Relaxed crystal structures

Pd5HgAs (P4/mmm), relaxed in r2SCAN:
{"group": "P4/mmm", "cell": {"a": 4.017, "c": 7.074}, "sites": [["Pd", "1a", 0, 0, 0], ["Pd", "4i", 0, 0.5, 0.292], ["Hg", "1c", 0.5, 0.5, 0], ["As", "1b", 0, 0, 0.5]]}

Pd4Be3 (P4/mmm), relaxed in r2SCAN:
{"group": "P4/mmm", "cell": {"a": 3.923, "c": 5.515}, "sites": [["Be", "1a", 0, 0, 0], ["Pd", "4i", 0, 0.5, 0.2534], ["Be", "1c", 0.5, 0.5, 0], ["Be", "1b", 0, 0, 0.5]]}

Pt4Be3 (P4/mmm), relaxed in r2SCAN:
{"group": "P4/mmm", "cell": {"a": 3.937, "c": 5.544}, "sites": [["Be", "1a", 0, 0, 0], ["Pt", "4i", 0, 0.5, 0.2539], ["Be", "1c", 0.5, 0.5, 0], ["Be", "1b", 0, 0, 0.5]]}

Pt5HgAs (P4/mmm), relaxed in r2SCAN:
{"group": "P4/mmm", "cell": {"a": 3.983, "c": 7.303}, "sites": [["Pt", "1a", 0, 0, 0], ["Pt", "4i", 0, 0.5, 0.2897], ["Hg", "1c", 0.5, 0.5, 0], ["As", "1b", 0, 0, 0.5]]}

LiPt4Be2 (P4/mmm), relaxed in r2SCAN:
{"group": "P4/mmm", "cell": {"a": 3.964, "c": 5.602}, "sites": [["Be", "1a", 0, 0, 0], ["Pt", "4i", 0, 0.5, 0.2489], ["Be", "1c", 0.5, 0.5, 0], ["Li", "1b", 0, 0, 0.5]]}

Pt4BeZn2 (P4/mmm), relaxed in r2SCAN:
{"group": "P4/mmm", "cell": {"a": 4.048, "c": 5.979}, "sites": [["Zn", "1a", 0, 0, 0], ["Pt", "4i", 0, 0.5, 0.2751], ["Zn", "1c", 0.5, 0.5, 0], ["Be", "1b", 0, 0, 0.5]]}

Ni4Be3 (P4/mmm), relaxed in r2SCAN:
{"group": "P4/mmm", "cell": {"a": 3.599, "c": 5.064}, "sites": [["Be", "1a", 0, 0, 0], ["Ni", "4i", 0, 0.5, 0.2591], ["Be", "1c", 0.5, 0.5, 0], ["Be", "1b", 0, 0, 0.5]]}

Pt4Be3 (I4/mmm), relaxed in r2SCAN:
{"group": "I4/mmm", "cell": {"a": 2.791, "c": 21.403}, "sites": [["Be", "2a", 0, 0, 0], ["Be", "4e", 0, 0, 0.1378], ["Pt", "4e", 0, 0, 0.4338], ["Pt", "4e", 0, 0, 0.3008]]}

Pt4Be3 (Im-3m), relaxed in r2SCAN:
{"group": "Im-3m", "cell": {"a": 5.566}, "sites": [["Be", "6b", 0, 0.5, 0.5], ["Pt", "8c", 0.25, 0.25, 0.25]]}

Pt4Be3 (I41/amd), relaxed in r2SCAN:
{"group": "I4_1/amd", "origin": 1, "cell": {"a": 5.555, "c": 11.121}, "sites": [["Be", "4a", 0, 0, 0], ["Be", "8e", 0, 0, 0.243], ["Pt", "16f", 0.2555, 0.25, 0.125]]}
